Relaxed crystal structures

La5ThIn2 (P4/mmm), relaxed in r2SCAN:
{"group": "P4/mmm", "cell": {"a": 7.103, "c": 5.12}, "sites": [["Th", "1a", 0, 0, 0], ["La", "1c", 0.5, 0.5, 0], ["In", "2f", 0, 0.5, 0], ["La", "4k", 0.2391, 0.2391, 0.5]]}

La5YIn2 (I4/mmm), relaxed in PBEsol:
{"group": "I4/mmm", "cell": {"a": 6.926, "c": 10.066}, "sites": [["Y", "2a", 0, 0, 0], ["La", "2b", 0, 0, 0.5], ["In", "4c", 0, 0.5, 0], ["La", "8f", 0.25, 0.25, 0.25]]}

La5ThIn2 (I4/mmm), relaxed in r2SCAN:
{"group": "I4/mmm", "cell": {"a": 7.095, "c": 10.225}, "sites": [["Th", "2a", 0, 0, 0], ["La", "2b", 0, 0, 0.5], ["In", "4c", 0, 0.5, 0], ["La", "8f", 0.25, 0.25, 0.25]]}

La5AcIn2 (I4/mmm), relaxed in PBEsol:
{"group": "I4/mmm", "cell": {"a": 7.093, "c": 10.032}, "sites": [["Ac", "2a", 0, 0, 0], ["La", "2b", 0, 0, 0.5], ["In", "4c", 0, 0.5, 0], ["La", "8f", 0.25, 0.25, 0.25]]}

CaLa5In2 (I4/mmm), relaxed in PBEsol:
{"group": "I4/mmm", "cell": {"a": 7.057, "c": 9.897}, "sites": [["Ca", "2a", 0, 0, 0], ["La", "2b", 0, 0, 0.5], ["In", "4c", 0, 0.5, 0], ["La", "8f", 0.25, 0.25, 0.25]]}

La5AcIn2 (I4/mmm), relaxed in r2SCAN:
{"group": "I4/mmm", "cell": {"a": 7.243, "c": 10.261}, "sites": [["Ac", "2a", 0, 0, 0], ["La", "2b", 0, 0, 0.5], ["In", "4c", 0, 0.5, 0], ["La", "8f", 0.25, 0.25, 0.25]]}

La5AcIn2 (P4/mmm), relaxed in PBEsol:
{"group": "P4/mmm", "cell": {"a": 5.006, "c": 10.056}, "sites": [["In", "1a", 0, 0, 0], ["In", "1b", 0, 0, 0.5], ["Ac", "1c", 0.5, 0.5, 0], ["La", "1d", 0.5, 0.5, 0.5], ["La", "4i", 0, 0.5, 0.2552]]}

La4YAcIn2 (I4/mmm), relaxed in PBEsol:
{"group": "I4/mmm", "cell": {"a": 7, "c": 10.144}, "sites": [["Ac", "2a", 0, 0, 0], ["Y", "2b", 0, 0, 0.5], ["In", "4c", 0, 0.5, 0], ["La", "8f", 0.25, 0.25, 0.25]]}
